FrSnTe3 (P-1)

The starting structure is a guess, made by putting other elements into another crystal's structure, with its cell estimated from like compounds, by learned potentials and a fit to DFT's volumes.

The geometry is from HSE06 (our DFT code, 480 eV cutoff) under symmetry constraints. Values from r2SCAN (our DFT code) and the machine-learned potential PET-MAD-S 1.6 follow a separate relaxation.

Computing times, on virtual CPUs of a shared AMD EPYC server
Method | k-points | One run
HSE06 (our DFT code) | 4×4×4 | 2.3 min on 8 CPUs
HSE06 (VASP) | 2×2×2 | not given
r2SCAN (our DFT code) | 4×4×4 | 2.3 min on 2 CPUs
MS0 (VASP) | 4×4×4 | not given
r2SCAN+D3(BJ)-ATM (our DFT code) | 4×4×4 | 57 s on 2 CPUs
HSEsol (VASP) | 3×2×2 | not given
PET-MAD-S 1.6 | n/a | under 1 s on 1 CPU
One run is the wall time to compute the 10-atom cell from scratch, at fixed geometry with those k-points, plus any analysis of its bands, orbitals and charges, which differs between methods. Semilocal runs correct the energies, forces and stresses of HSE06 (VASP) for a coarse k-mesh, and a single run's time leaves them out.

Spin-orbit coupling is left out of the properties listed below, though the crystal holds Te.

The crystal is triclinic (P-1). Its primitive cell in fractional coordinates:
a, b, c = 7.866, 8.634, 8.44 Å; α, β, γ = 103.21°, 114.87°, 103.94°
Sn 0.162 0.4505 0.8944
Sn 0.838 0.5495 0.1056
Te 0.2021 0.6029 0.6496
Te 0.7979 0.3971 0.3504
Te 0.2531 0.7005 0.2228
Te 0.7469 0.2995 0.7772
Te 0.3264 0.2112 0.9153
Te 0.6736 0.7888 0.0847
Fr 0.2065 0.1868 0.3342
Fr 0.7935 0.8132 0.6658

Band gap (eV): HSE06 gives 1.52, r2SCAN gives 1.08
Formation energy (eV/atom): HSE06 gives −0.552, r2SCAN gives −0.581, PET-MAD-S 1.6 gives −0.577
Volume per atom (Å³): HSE06 gives 46.80, r2SCAN gives 45.76, PET-MAD-S 1.6 gives 45.17
Bulk modulus (GPa): PET-MAD-S 1.6 gives 12
Harmonic-mean electron mass (m_e): r2SCAN gives 0.740

In HSE06 the gap is indirect; the valence edge is mainly Te p; the conduction edge is mainly Te p and Sn s. PBEsol in our DFT code disagrees on the volume per atom, giving 41.84 Å³.

At 0 K, PBEsol in our DFT code finds no imaginary vibration at the zone centre, though PET-MAD-S 1.6 finds a vibration that is very soft or unstable.